Relaxed surfaces of Ba3SiO (Pnma)

Miller indices refer to the conventional cell with roughly a = 7.7 Å, b = 10.8 Å, c = 7.6 Å. A slab's termination, or an adsorbate's site, needn't be the most stable one. Unless it was free, the lattice is the bulk crystal's, which may come from another functional.

A (011) slab (24 Ba, 8 O and 8 Si atoms), relaxed in r2SCAN+rVV10 with the first 18 atoms held:
40
Lattice="7.5772 0 0 0 13.0667 0 0 0 28.087" pbc="T T F"
Ba 1.638 0.965 12.062
Ba 2.151 7.499 12.062
Si 0.23 4.457 12.444
Si 3.559 10.99 12.444
Ba 5.426 0.665 12.49
Ba 5.94 7.199 12.49
Ba 3.673 4.097 12.957
Ba 0.116 10.631 12.957
O 0 0.068 14.043
O 3.789 6.601 14.043
Ba 7.462 2.572 15.13
Ba 3.904 9.106 15.13
Si 4.018 2.212 15.643
Ba 1.638 6.004 15.597
Si 7.348 8.746 15.643
Ba 2.151 12.538 15.597
Ba 5.426 5.704 16.025
Ba 5.94 12.238 16.025
O 0.18 4.741 8.44
Ba 7.264 6.947 8.487
Ba 3.945 0.452 9.098
Ba 2.318 4.124 9.296
Ba 1.706 10.196 9.605
Si 4.1 6.865 9.658
Si 7.242 12.882 9.745
Ba 6.211 3.449 9.799
Ba 5.504 9.921 9.955
O 3.804 2.154 10.781
O 0.043 8.863 10.882
O 3.831 10.873 17.205
O 0.015 4.516 17.306
Ba 1.715 9.815 18.132
Ba 2.422 3.22 18.288
Si 3.453 6.854 18.342
Si 0.311 12.871 18.429
Ba 5.495 9.54 18.482
Ba 6.107 2.545 18.791
Ba 0.156 6.218 18.989
O 3.969 1.929 19.647
Ba 3.476 12.789 19.599

A (011) slab (24 Ba, 8 O and 8 Si atoms), relaxed in r2SCAN+rVV10 with the first 14 atoms held:
40
Lattice="7.5772 0 0 0 13.0667 0 0 0 27.7053" pbc="T T F"
O 0 0.068 12.062
O 3.789 6.601 12.062
Ba 7.462 2.572 13.149
Ba 3.904 9.106 13.149
Ba 1.638 6.004 13.616
Ba 2.151 12.538 13.616
Si 4.018 2.212 13.662
Si 7.348 8.746 13.662
Ba 5.426 5.704 14.043
Ba 5.94 12.238 14.043
O 0 4.446 15.134
O 3.789 10.98 15.134
Ba 2.151 3.189 16.224
Ba 1.638 9.722 16.224
Ba 5.655 3.478 7.962
Ba 5.711 10.012 7.962
O 4.003 2.353 9.284
O 7.363 8.887 9.284
Ba 1.87 1.136 9.649
Ba 1.919 7.669 9.649
Si 0.062 4.358 10.444
Si 3.727 10.892 10.444
Ba 5.443 0.684 10.649
Ba 5.923 7.217 10.649
Ba 3.503 4.176 11.048
Ba 0.286 10.71 11.048
Si 0.307 0.032 16.607
Si 3.481 6.566 16.607
Ba 6.128 2.798 16.895
Ba 5.238 9.332 16.895
Ba 7.496 6.376 16.988
Ba 3.87 12.909 16.988
O 3.792 2.374 18.161
O 7.574 8.907 18.161
Si 0.655 4.418 19.344
Ba 4.059 4.607 19.294
Si 3.134 10.951 19.344
Ba 7.307 11.14 19.294
Ba 2.013 1.377 19.639
Ba 1.776 7.91 19.639

A (011) slab (36 Ba, 12 O and 12 Si atoms), relaxed in r2SCAN+rVV10 with the first 28 atoms held:
60
Lattice="7.5772 0 0 0 13.0667 0 0 0 33.8487" pbc="T T F"
Ba 7.462 2.572 13.149
Ba 3.904 9.106 13.149
Ba 1.638 6.004 13.616
Ba 2.151 12.538 13.616
Si 4.018 2.212 13.662
Si 7.348 8.746 13.662
Ba 5.426 5.704 14.043
Ba 5.94 12.238 14.043
O 0 4.446 15.134
O 3.789 10.98 15.134
Ba 2.151 3.189 16.224
Ba 1.638 9.722 16.224
Si 0.23 0.147 16.606
Si 3.559 6.68 16.606
Ba 5.94 2.889 16.652
Ba 5.426 9.422 16.652
Ba 0.116 6.32 17.119
Ba 3.673 12.854 17.119
O 3.789 2.291 18.206
O 0 8.825 18.206
Ba 3.904 4.795 19.292
Ba 7.462 11.329 19.292
Ba 1.638 1.694 19.759
Si 7.348 4.436 19.805
Ba 2.151 8.227 19.759
Si 4.018 10.969 19.805
Ba 5.426 1.394 20.187
Ba 5.94 7.927 20.187
Ba 5.669 3.484 7.996
Ba 5.697 10.017 7.996
O 4.007 2.364 9.32
O 7.359 8.898 9.32
Ba 1.856 1.121 9.722
Ba 1.933 7.655 9.722
Si 0.063 4.399 10.488
Si 3.726 10.932 10.488
Ba 5.447 0.697 10.655
Ba 5.919 7.23 10.655
Ba 3.488 4.187 11.05
Ba 0.301 10.721 11.05
O 0.076 0.124 12.037
O 3.712 6.658 12.037
O 7.534 0.186 21.244
O 3.832 6.72 21.244
Ba 1.61 5.605 22.388
Ba 2.179 12.138 22.388
Si 3.48 2.363 22.743
Si 0.309 8.896 22.743
Ba 5.211 5.122 23.038
Ba 6.155 11.655 23.038
Ba 7.489 2.22 23.088
Ba 3.877 8.753 23.088
O 7.566 4.715 24.298
O 3.8 11.248 24.298
Ba 4.088 0.412 25.443
Ba 7.278 6.945 25.443
Si 0.661 0.246 25.459
Si 3.128 6.78 25.459
Ba 1.778 3.714 25.764
Ba 2.01 10.247 25.764
